Relaxed structures: Fm-3m NaCl(100) on C2221 BaNb2O6(001)

6 cells of NaCl(100) on 2 of BaNb2O6(001), with [011] along [100]; the film is strained by +3.9% and −1.3% in the plane and −0.3% along its normal. The learned potential PET-MAD placed the film on the substrate, for up to three pairs of terminations. DFT then relaxed up to 6 Å on each side of the interface, with the rest of the substrate held and the rest of the film rigid, and the same atoms of each slab alone.

The interface (16 Ba, 42 Cl, 42 Na, 32 Nb and 96 O atoms), relaxed in r2SCAN+rVV10:
228
Lattice="4.1449 6.5462 0 -10.3389 6.5462 0 0 0 51.2" pbc="T T F"
O -3.538 4.302 6.506
O -8.517 7.919 6.528
O -1.275 7.919 6.528
O -6.635 10.848 6.506
Ba -0.614 0.413 6.914
Ba -3.711 6.959 6.914
Ba -6.068 3.888 6.992
Ba 1.174 3.887 6.992
O -1.166 2.786 7.877
O -1.509 5.539 7.862
O -6.118 6.441 7.892
O 1.124 6.441 7.892
O -4.263 9.332 7.877
O -4.606 12.085 7.862
Nb -2.677 4.016 8.111
Nb -5.774 10.562 8.111
Nb -7.843 7.353 8.151
Nb -0.602 7.353 8.151
O -3.964 2.516 8.6
O -7.061 9.062 8.6
O -3.974 5.26 9.035
O 3.268 5.26 9.035
O 0.773 1.318 9.061
O -2.324 7.864 9.061
O -6.461 4.098 9.499
O 0.781 4.098 9.499
Nb -0.408 2.674 9.887
Nb -5.605 5.949 9.901
Nb 1.637 5.948 9.901
Nb -3.505 9.22 9.887
O -1.652 1.05 10.249
O -1.946 3.766 10.18
O -7.35 6.685 10.184
O -0.108 6.685 10.184
O -4.749 7.596 10.249
O -5.043 10.312 10.18
Ba -3.845 2.435 11.648
O -5.107 5.182 11.645
O 2.134 5.182 11.645
Ba -9.591 6.073 11.648
Ba -2.349 6.072 11.648
Ba -6.942 8.981 11.648
O 0.373 2.401 11.65
O -2.724 8.947 11.65
O -1.648 1.053 13.023
O -4.745 7.599 13.023
O -1.924 3.805 13.101
O -7.337 6.639 13.103
O -0.095 6.639 13.103
O -5.021 10.351 13.101
Nb -0.508 2.466 13.428
Nb -3.605 9.013 13.428
Nb -5.643 5.69 13.472
Nb 1.598 5.69 13.472
O 0.838 4.049 13.873
O -2.259 10.595 13.873
O 0.803 1.269 14.22
O -3.876 5.315 14.22
O 3.365 5.315 14.22
O -2.294 7.815 14.22
O -7.037 9.036 14.568
O 0.205 9.036 14.568
Nb -2.782 3.878 14.969
Nb -7.892 7.141 15.013
Nb -0.65 7.141 15.013
Nb -5.879 10.425 14.969
O -1.2 2.753 15.337
O -6.077 6.434 15.34
O 1.165 6.434 15.34
O -4.297 9.3 15.337
O -8.683 5.507 15.418
O -1.441 5.507 15.418
Ba -0.748 0.474 16.793
Ba -6.494 4.112 16.793
O -3.47 4.146 16.796
Ba 0.748 4.112 16.793
Ba -3.845 7.02 16.793
O -8.329 7.91 16.79
O -1.087 7.91 16.79
O -6.567 10.692 16.796
O -1.173 2.741 18.246
O -1.449 5.493 18.168
O -6.099 6.453 18.249
O 1.143 6.453 18.249
O -4.27 9.287 18.246
O -4.546 12.04 18.168
Nb -2.589 4.08 18.573
Nb -7.793 7.402 18.617
Nb -0.551 7.402 18.617
Nb -5.686 10.626 18.573
O -3.935 2.497 19.018
O -7.032 9.043 19.018
O 0.779 1.231 19.366
O -3.9 5.278 19.366
O 3.342 5.278 19.366
O -2.318 7.777 19.366
O -6.399 4.057 19.713
O 0.843 4.057 19.713
Nb -0.315 2.668 20.114
Nb -3.412 9.214 20.114
Nb -5.544 5.951 20.158
Nb 1.698 5.951 20.158
O -1.897 3.793 20.483
O -7.359 6.658 20.485
O -0.118 6.658 20.485
O -4.994 10.339 20.483
O -4.753 7.586 20.563
O 2.489 7.586 20.563
O 0.358 2.419 21.907
Ba -3.859 2.485 21.862
O -5.069 5.199 21.942
O 2.113 5.169 21.897
Ba -2.358 6.111 21.885
O -2.752 8.905 21.941
Ba -6.956 8.978 21.88
Ba -5.451 12.61 21.879
O 2.463 7.61 23.272
O -7.327 6.637 23.381
O -4.632 7.496 23.352
O -5.07 10.269 23.371
O -1.95 3.825 23.467
O -0.066 6.765 23.466
Nb -0.465 2.369 23.739
Nb -5.592 5.636 23.835
Nb 1.652 5.653 23.764
Nb -3.537 8.912 23.849
O -2.288 10.574 24.05
O 0.82 4.05 24.081
O -9.434 7.762 24.267
O -6.908 11.838 24.294
O -2.167 7.835 24.621
O -3.915 5.139 24.66
Nb -5.787 10.474 25.149
Nb -7.846 7.104 25.212
O -7.077 9.091 25.176
Nb -2.466 4.067 25.298
Nb -0.416 7.295 25.294
O -3.867 2.476 25.403
O -6.101 6.516 25.55
O -1.058 2.687 25.585
O 1.258 6.337 25.6
O -4.356 9.298 25.578
O -8.709 5.52 25.743
O -1.402 5.514 25.773
Na 0.68 4.136 26.569
Na -1.518 0.966 27.165
Cl -8.816 7.991 27.533
Cl -6.845 11.124 27.549
Cl -2.565 3.812 27.94
Cl -0.392 7.271 27.933
Na -6.098 8.463 28.043
Na -5.174 3.303 28.126
Na -3.036 6.516 28.076
Na -4.131 11.758 28.077
Cl -5.651 5.866 28.36
Cl -3.549 9.14 28.365
Cl -1.508 0.96 30.57
Cl 0.545 4.244 30.741
Na -2.187 3.685 30.784
Cl -8.502 5.384 30.824
Na -0.117 6.956 30.785
Na -9.14 8.104 30.782
Cl -6.408 8.647 30.817
Na -7.089 11.348 30.774
Cl -4.936 3.133 30.896
Na -5.656 5.878 30.949
Cl -2.86 6.401 30.866
Na -3.58 9.149 30.952
Na -1.535 0.976 33.601
Na -4.981 3.158 33.601
Cl -2.222 3.703 33.601
Na 0.537 4.249 33.601
Na -8.428 5.34 33.601
Cl -5.668 5.885 33.601
Na -2.909 6.431 33.601
Cl -0.15 6.976 33.601
Cl -9.115 8.067 33.601
Na -6.355 8.613 33.601
Cl -3.596 9.158 33.601
Cl -7.042 11.341 33.601
Cl -1.535 0.976 36.368
Cl -4.981 3.158 36.368
Na -2.222 3.703 36.368
Cl 0.537 4.249 36.368
Cl -8.428 5.34 36.368
Na -5.668 5.885 36.368
Cl -2.909 6.431 36.368
Na -0.15 6.976 36.368
Na -9.115 8.067 36.368
Cl -6.355 8.613 36.368
Na -3.596 9.158 36.368
Na -7.042 11.341 36.368
Na -1.535 0.976 39.134
Na -4.981 3.158 39.134
Cl -2.222 3.703 39.134
Na 0.537 4.249 39.134
Na -8.428 5.34 39.134
Cl -5.668 5.885 39.134
Na -2.909 6.431 39.134
Cl -0.15 6.976 39.134
Cl -9.115 8.067 39.134
Na -6.355 8.613 39.134
Cl -3.596 9.158 39.134
Cl -7.042 11.341 39.134
Cl -1.534 0.977 41.889
Cl -4.98 3.159 41.889
Na -2.21 3.712 41.919
Cl 0.538 4.25 41.889
Cl -8.427 5.341 41.889
Na -5.656 5.894 41.919
Cl -2.908 6.432 41.889
Na -0.138 6.985 41.919
Na -9.103 8.076 41.919
Cl -6.354 8.614 41.889
Na -3.584 9.167 41.919
Na -7.03 11.349 41.919
Na -1.532 0.979 44.614
Na -4.978 3.161 44.614
Na 0.54 4.252 44.614
Na -8.425 5.343 44.614
Na -2.906 6.434 44.614
Na -6.352 8.616 44.614
Cl -2.22 3.705 44.717
Cl -5.666 5.887 44.717
Cl -0.148 6.978 44.717
Cl -9.113 8.069 44.717
Cl -3.594 9.16 44.717
Cl -7.04 11.342 44.717

The strained slab of Fm-3m NaCl(100) alone (42 Cl and 42 Na atoms), relaxed in r2SCAN+rVV10:
84
Lattice="4.1449 6.5462 0 -10.3389 6.5462 0 0 0 30.24" pbc="T T F"
Cl -2.225 3.71 6.775
Cl -5.669 5.888 6.773
Cl -0.154 6.982 6.775
Cl -9.114 8.07 6.781
Cl -3.598 9.162 6.772
Cl -7.043 11.343 6.781
Na -1.542 0.985 6.873
Na -4.984 3.165 6.879
Na 0.544 4.251 6.87
Na -8.432 5.345 6.878
Na -2.918 6.442 6.88
Na -6.357 8.618 6.879
Cl -1.535 0.976 9.597
Cl -4.983 3.159 9.598
Na -2.222 3.703 9.565
Cl 0.535 4.251 9.6
Cl -8.427 5.339 9.597
Na -5.669 5.886 9.565
Cl -2.911 6.432 9.597
Na -0.148 6.979 9.565
Na -9.11 8.069 9.562
Cl -6.354 8.612 9.598
Na -3.594 9.16 9.563
Na -7.04 11.339 9.563
Na -1.537 0.975 12.352
Na -4.983 3.157 12.352
Cl -2.224 3.702 12.352
Na 0.536 4.248 12.352
Na -8.429 5.339 12.352
Cl -5.67 5.884 12.352
Na -2.911 6.43 12.352
Cl -0.151 6.975 12.352
Cl -9.116 8.066 12.352
Na -6.357 8.612 12.352
Cl -3.598 9.157 12.352
Cl -7.044 11.339 12.352
Cl -1.537 0.975 15.119
Cl -4.983 3.157 15.119
Na -2.224 3.702 15.119
Cl 0.536 4.248 15.119
Cl -8.429 5.339 15.119
Na -5.67 5.884 15.119
Cl -2.911 6.43 15.119
Na -0.151 6.975 15.119
Na -9.116 8.066 15.119
Cl -6.357 8.612 15.119
Na -3.598 9.157 15.119
Na -7.044 11.339 15.119
Na -1.537 0.975 17.885
Na -4.983 3.157 17.885
Cl -2.224 3.702 17.885
Na 0.536 4.248 17.885
Na -8.429 5.339 17.885
Cl -5.67 5.884 17.885
Na -2.911 6.43 17.885
Cl -0.151 6.975 17.885
Cl -9.116 8.066 17.885
Na -6.357 8.612 17.885
Cl -3.598 9.157 17.885
Cl -7.044 11.339 17.885
Cl -1.536 0.976 20.64
Cl -4.982 3.158 20.64
Cl 0.537 4.249 20.64
Cl -8.428 5.34 20.64
Cl -2.91 6.431 20.64
Cl -6.356 8.614 20.64
Na -2.212 3.711 20.67
Na -5.658 5.893 20.67
Na -0.139 6.984 20.67
Na -9.104 8.075 20.67
Na -3.586 9.166 20.67
Na -7.032 11.348 20.67
Na -1.534 0.978 23.365
Na -4.98 3.16 23.365
Na 0.539 4.251 23.365
Na -8.426 5.342 23.365
Na -2.908 6.433 23.365
Na -6.354 8.615 23.365
Cl -2.222 3.704 23.468
Cl -5.668 5.886 23.468
Cl -0.149 6.977 23.468
Cl -9.114 8.068 23.468
Cl -3.596 9.159 23.468
Cl -7.042 11.341 23.468

The interface (16 Ba, 42 Cl, 42 Na, 32 Nb and 96 O atoms), relaxed in r2SCAN+rVV10:
228
Lattice="4.1449 6.5462 0 -10.3389 6.5462 0 0 0 53.76" pbc="T T F"
O -3.382 4.379 6.952
O -6.479 10.925 6.952
Ba -3.83 6.967 7.469
Ba 3.412 6.967 7.469
O -8.765 5.83 8.153
O -1.523 5.83 8.153
O -1.224 2.82 8.446
O -4.321 9.366 8.446
Nb -2.837 3.844 8.548
Nb -5.934 10.391 8.548
O -6.064 6.463 8.616
O 1.178 6.463 8.616
O -7.151 8.94 8.791
O 0.091 8.94 8.791
Nb -7.885 7.129 9.097
Nb -0.643 7.129 9.097
O 0.743 1.361 9.581
O -3.838 5.247 9.616
O -2.354 7.908 9.581
O -6.935 11.793 9.616
O -6.445 4.133 10.17
O 0.797 4.133 10.17
Nb -0.428 2.788 10.399
Nb -5.425 5.882 10.395
Nb 1.817 5.882 10.395
Nb -3.525 9.334 10.399
O -1.999 3.762 10.729
O -5.096 10.309 10.729
O -7.418 6.636 10.842
O -0.176 6.636 10.842
O -4.753 7.569 10.826
O 2.489 7.569 10.826
O 0.318 2.397 12.222
O -2.779 8.943 12.222
Ba -3.862 2.449 12.296
O -5.05 5.186 12.253
O 2.192 5.186 12.253
Ba -2.403 6.079 12.3
Ba -6.959 8.995 12.296
Ba -5.5 12.625 12.3
O -1.648 1.053 13.604
O -4.745 7.599 13.604
O -1.924 3.805 13.682
O -7.337 6.639 13.684
O -0.095 6.639 13.684
O -5.021 10.351 13.682
Nb -0.508 2.466 14.009
Nb -3.605 9.013 14.009
Nb -5.643 5.69 14.053
Nb 1.598 5.69 14.053
O 0.838 4.049 14.454
O -2.259 10.595 14.454
O 0.803 1.269 14.801
O -3.876 5.315 14.801
O 3.365 5.315 14.801
O -2.294 7.815 14.801
O -7.037 9.036 15.149
O 0.205 9.036 15.149
Nb -2.782 3.878 15.55
Nb -5.879 10.425 15.55
Nb -7.892 7.141 15.594
Nb -0.65 7.141 15.594
O -1.2 2.753 15.919
O -6.077 6.434 15.921
O 1.165 6.434 15.921
O -4.297 9.3 15.919
O -8.683 5.507 15.999
O -1.441 5.507 15.999
Ba -0.748 0.474 17.374
Ba -6.494 4.112 17.374
O -3.47 4.146 17.377
Ba 0.748 4.112 17.374
Ba -3.845 7.02 17.374
O -8.329 7.91 17.371
O -1.087 7.91 17.371
O -6.567 10.692 17.377
O -1.449 5.493 18.749
O -4.546 12.04 18.749
O -1.173 2.741 18.828
O -6.099 6.453 18.83
O 1.143 6.453 18.83
O -4.27 9.287 18.828
Nb -2.589 4.08 19.154
Nb -7.793 7.402 19.199
Nb -0.551 7.402 19.199
Nb -5.686 10.626 19.154
O -3.935 2.497 19.599
O -7.032 9.043 19.599
O 0.779 1.231 19.947
O -3.9 5.278 19.947
O 3.342 5.278 19.947
O -2.318 7.777 19.947
O -6.399 4.057 20.295
O 0.843 4.057 20.295
Nb -0.315 2.668 20.695
Nb -5.544 5.951 20.74
Nb 1.698 5.951 20.74
Nb -3.412 9.214 20.695
O -1.897 3.793 21.064
O -7.359 6.658 21.066
O -0.118 6.658 21.066
O -4.753 7.586 21.145
O 2.489 7.586 21.145
O -4.994 10.339 21.064
Ba -2.351 6.101 22.431
O 0.382 2.365 22.497
O -5.118 5.234 22.532
O 2.136 5.199 22.498
Ba -9.588 6.077 22.474
O -2.716 8.911 22.506
Ba -7.001 9.002 22.466
Ba 0.248 8.995 22.482
O -1.61 1.036 23.893
O -1.971 3.81 23.897
O -4.663 7.551 23.941
O -5.05 10.284 23.912
O -7.311 6.75 24.036
O -0.065 6.723 24
Nb 1.535 5.784 24.31
Nb -0.394 2.363 24.366
Nb -5.722 5.822 24.353
Nb -3.468 8.917 24.389
O -6.418 4.078 24.626
O 0.816 4.064 24.614
O -6.974 11.837 25.027
O -9.376 7.867 25.106
O -3.955 5.308 25.227
O -2.104 7.883 25.152
Nb -2.625 4.03 25.636
Nb -5.725 10.556 25.655
O -3.862 2.658 25.879
O -6.99 9.243 25.998
O -1.105 2.797 26.125
Nb -0.606 7.12 26.241
O -4.163 9.376 26.154
O -6.207 6.333 26.333
O 1.138 6.31 26.255
Nb -7.951 7.141 26.301
O -1.5 5.422 26.567
O -4.701 12.002 26.579
Ba 0.99 3.804 27.224
Ba -1.966 10.322 27.205
O -8.404 7.925 27.844
O -0.879 7.875 27.831
Na 0.046 7.69 29.907
Cl -1.203 1.737 30.039
Cl -4.776 3.91 30.11
Cl 0.84 4.959 30.114
Na -8.711 8.361 30.104
Cl -6.133 9.338 30.144
Na -1.98 4.438 30.227
Cl -8.04 5.728 30.214
Na -5.447 6.651 30.208
Na -6.699 12.092 30.196
Cl -2.765 7.08 30.273
Na -3.449 9.655 30.488
Na -1.288 1.65 32.869
Na -4.721 3.823 32.943
Na 0.804 4.912 32.918
Cl 0.112 7.65 32.87
Cl -8.859 8.702 32.902
Na -6.138 9.286 32.949
Cl -6.783 12.021 32.938
Cl -1.958 4.359 32.953
Na -8.153 5.976 32.977
Cl -5.425 6.558 32.971
Na -2.637 7.07 32.983
Cl -3.338 9.796 33.076
Cl -1.279 1.635 35.727
Cl -4.725 3.817 35.727
Na -1.966 4.363 35.727
Cl 0.793 4.908 35.727
Cl -8.171 5.999 35.727
Na -5.412 6.545 35.727
Cl -2.653 7.09 35.727
Na 0.107 7.636 35.727
Na -8.858 8.727 35.727
Cl -6.099 9.272 35.727
Na -3.34 9.818 35.727
Na -6.786 12 35.727
Na -1.279 1.635 38.493
Na -4.725 3.817 38.493
Cl -1.966 4.363 38.493
Na 0.793 4.908 38.493
Na -8.171 5.999 38.493
Cl -5.412 6.545 38.493
Na -2.653 7.09 38.493
Cl 0.107 7.636 38.493
Cl -8.858 8.727 38.493
Na -6.099 9.272 38.493
Cl -3.34 9.818 38.493
Cl -6.786 12 38.493
Cl -1.279 1.635 41.26
Cl -4.725 3.817 41.26
Na -1.966 4.363 41.26
Cl 0.793 4.908 41.26
Cl -8.171 5.999 41.26
Na -5.412 6.545 41.26
Cl -2.653 7.09 41.26
Na 0.107 7.636 41.26
Na -8.858 8.727 41.26
Cl -6.099 9.272 41.26
Na -3.34 9.818 41.26
Na -6.786 12 41.26
Na -1.267 1.643 44.044
Na -4.713 3.825 44.044
Cl -1.965 4.364 44.014
Na 0.805 4.917 44.044
Na -8.16 6.008 44.044
Cl -5.411 6.546 44.014
Na -2.641 7.099 44.044
Cl 0.108 7.637 44.014
Cl -8.857 8.728 44.014
Na -6.087 9.281 44.044
Cl -3.339 9.819 44.014
Cl -6.785 12.002 44.014
Na -1.963 4.366 46.74
Na -5.409 6.548 46.74
Na 0.109 7.639 46.74
Na -8.855 8.73 46.74
Na -3.337 9.821 46.74
Na -6.783 12.003 46.74
Cl -1.277 1.636 46.842
Cl -4.723 3.818 46.842
Cl 0.795 4.909 46.842
Cl -8.17 6 46.842
Cl -2.651 7.091 46.842
Cl -6.097 9.274 46.842

The interface (16 Ba, 42 Cl, 42 Na, 32 Nb and 96 O atoms), relaxed in r2SCAN+rVV10:
228
Lattice="4.1449 6.5462 0 -10.3389 6.5462 0 0 0 53.76" pbc="T T F"
O -8.47 7.717 6.945
O -1.228 7.717 6.945
Ba -0.67 0.49 7.491
Ba -3.767 7.036 7.491
O -1.747 5.418 8.173
O -4.844 11.964 8.173
O -6.136 6.444 8.468
O 1.106 6.444 8.468
Nb -7.777 7.43 8.544
Nb -0.535 7.43 8.544
O -1.153 2.72 8.623
O -4.25 9.266 8.623
O -3.871 2.596 8.817
O -6.968 9.142 8.817
Nb -2.562 4.058 9.105
Nb -5.659 10.604 9.105
O -3.993 5.252 9.572
O 3.249 5.252 9.572
O -9.46 7.784 9.616
O -2.218 7.784 9.616
O -6.394 4.073 10.173
O 0.848 4.073 10.173
Nb -0.201 2.594 10.354
Nb -3.298 9.14 10.354
Nb -5.666 5.988 10.45
Nb 1.576 5.988 10.45
O -7.368 6.712 10.74
O -0.126 6.712 10.74
O -1.638 1.045 10.803
O -1.889 3.863 10.844
O -4.735 7.592 10.803
O -4.986 10.409 10.844
O -5.099 5.236 12.236
O 2.142 5.236 12.236
O 0.383 2.346 12.257
Ba -9.627 6.11 12.298
Ba -2.385 6.11 12.298
O -2.714 8.892 12.257
Ba -6.964 8.956 12.294
Ba 0.278 8.956 12.294
O -1.648 1.053 13.609
O -4.745 7.599 13.609
O -1.924 3.805 13.687
O -7.337 6.639 13.69
O -0.095 6.639 13.69
O -5.021 10.351 13.687
Nb -0.508 2.466 14.014
Nb -3.605 9.013 14.014
Nb -5.643 5.69 14.058
Nb 1.598 5.69 14.058
O 0.838 4.049 14.459
O -2.259 10.595 14.459
O 0.803 1.269 14.807
O -3.876 5.315 14.807
O 3.365 5.315 14.807
O -2.294 7.815 14.807
O -7.037 9.036 15.154
O 0.205 9.036 15.154
Nb -2.782 3.878 15.555
Nb -7.892 7.141 15.599
Nb -0.65 7.141 15.599
Nb -5.879 10.425 15.555
O -1.2 2.753 15.924
O -6.077 6.434 15.926
O 1.165 6.434 15.926
O -4.297 9.3 15.924
O -8.683 5.507 16.004
O -1.441 5.507 16.004
Ba -0.748 0.474 17.379
Ba -6.494 4.112 17.379
O -3.47 4.146 17.382
Ba 0.748 4.112 17.379
Ba -3.845 7.02 17.379
O -8.329 7.91 17.377
O -1.087 7.91 17.377
O -6.567 10.692 17.382
O -1.173 2.741 18.833
O -1.449 5.493 18.755
O -6.099 6.453 18.835
O 1.143 6.453 18.835
O -4.27 9.287 18.833
O -4.546 12.04 18.755
Nb -2.589 4.08 19.159
Nb -7.793 7.402 19.204
Nb -0.551 7.402 19.204
Nb -5.686 10.626 19.159
O -3.935 2.497 19.605
O -7.032 9.043 19.605
O 0.779 1.231 19.952
O -3.9 5.278 19.952
O 3.342 5.278 19.952
O -2.318 7.777 19.952
O -6.399 4.057 20.3
O 0.843 4.057 20.3
Nb -0.315 2.668 20.701
Nb -5.544 5.951 20.745
Nb 1.698 5.951 20.745
Nb -3.412 9.214 20.701
O -1.897 3.793 21.069
O -7.359 6.658 21.072
O -0.118 6.658 21.072
O -4.753 7.586 21.15
O 2.489 7.586 21.15
O -4.994 10.339 21.069
Ba -9.598 6.102 22.421
O 0.32 2.37 22.536
Ba -3.863 2.534 22.463
O -5.089 5.182 22.5
O 2.161 5.185 22.51
Ba -2.329 6.109 22.477
O -2.739 8.915 22.505
Ba -6.94 9.068 22.488
O -7.381 6.708 23.896
O -0.046 6.735 23.907
O -4.724 7.554 23.897
O -1.978 3.729 24.045
O 2.587 7.522 23.951
O -5.042 10.284 24.008
Nb -3.523 9.221 24.326
Nb -0.472 2.674 24.367
Nb -5.399 5.882 24.359
Nb 1.848 5.855 24.381
O 0.811 4.051 24.62
O -2.271 10.604 24.617
O -2.289 7.772 25.018
O -3.877 5.107 25.105
O -6.98 11.61 25.161
O 0.76 1.32 25.263
Nb -7.847 7.2 25.636
Nb -0.587 7.213 25.654
O -7.128 8.902 25.878
O 0.04 8.916 26.014
O -6.096 6.342 26.127
O 1.127 6.287 26.155
Nb -5.636 10.598 26.243
O -1.137 2.908 26.34
Nb -2.605 4.152 26.308
O -4.159 9.358 26.26
O -8.629 5.581 26.564
O -1.472 5.675 26.586
Ba 1.239 3.891 27.192
Ba -6.101 4.027 27.226
O -3.511 4.223 27.85
O -6.434 10.522 27.834
Na -5.872 9.782 29.908
Cl -5.17 6.902 30.036
Cl 1.679 2.661 30.117
Na -4.027 4.317 30.102
Cl 0.335 8.118 30.149
Cl -3.068 10.227 30.118
Na -1.087 2.099 30.208
Cl -1.36 4.836 30.213
Na -7.94 6.455 30.224
Na -2.395 7.444 30.189
Cl 3.821 6.038 30.268
Na 1.199 5.557 30.473
Cl -4.395 4.304 32.905
Na -5.122 7.022 32.859
Cl -2.364 7.554 32.937
Na 0.384 8.141 32.943
Na -8.556 9.197 32.936
Cl -5.803 9.736 32.872
Na -3.03 10.282 32.911
Cl -0.99 2.117 32.974
Na -1.628 4.833 32.969
Cl -7.857 6.469 32.954
Na -6.454 12.47 32.974
Cl 1.122 5.393 33.07
Na -0.971 2.111 35.724
Na -4.418 4.293 35.724
Cl -1.658 4.838 35.724
Na 1.101 5.384 35.724
Na -7.864 6.475 35.724
Cl -5.105 7.02 35.724
Na -2.345 7.566 35.724
Cl 0.414 8.111 35.724
Cl -8.551 9.203 35.724
Na -5.792 9.748 35.724
Cl -3.032 10.293 35.724
Cl -6.478 12.476 35.724
Cl -0.971 2.111 38.49
Cl -4.418 4.293 38.49
Na -1.658 4.838 38.49
Cl 1.101 5.384 38.49
Cl -7.864 6.475 38.49
Na -5.105 7.02 38.49
Cl -2.345 7.566 38.49
Na 0.414 8.111 38.49
Na -8.551 9.203 38.49
Cl -5.792 9.748 38.49
Na -3.032 10.293 38.49
Na -6.478 12.476 38.49
Na -0.971 2.111 41.256
Na -4.418 4.293 41.256
Cl -1.658 4.838 41.256
Na 1.101 5.384 41.256
Na -7.864 6.475 41.256
Cl -5.105 7.02 41.256
Na -2.345 7.566 41.256
Cl 0.414 8.111 41.256
Cl -8.551 9.203 41.256
Na -5.792 9.748 41.256
Cl -3.032 10.293 41.256
Cl -6.478 12.476 41.256
Cl -0.97 2.112 44.011
Cl -4.417 4.294 44.011
Na -1.646 4.847 44.041
Cl 1.102 5.386 44.011
Cl -7.863 6.476 44.011
Na -5.093 7.029 44.041
Cl -2.344 7.568 44.011
Na 0.426 8.12 44.041
Na -8.539 9.211 44.041
Cl -5.79 9.75 44.011
Na -3.02 10.302 44.041
Na -6.467 12.484 44.041
Na -0.968 2.114 46.736
Na -4.415 4.296 46.736
Na 1.104 5.387 46.736
Na -7.861 6.478 46.736
Na -2.342 7.569 46.736
Na -5.788 9.752 46.736
Cl -1.656 4.84 46.839
Cl -5.103 7.022 46.839
Cl 0.416 8.113 46.839
Cl -8.549 9.204 46.839
Cl -3.03 10.295 46.839
Cl -6.476 12.477 46.839
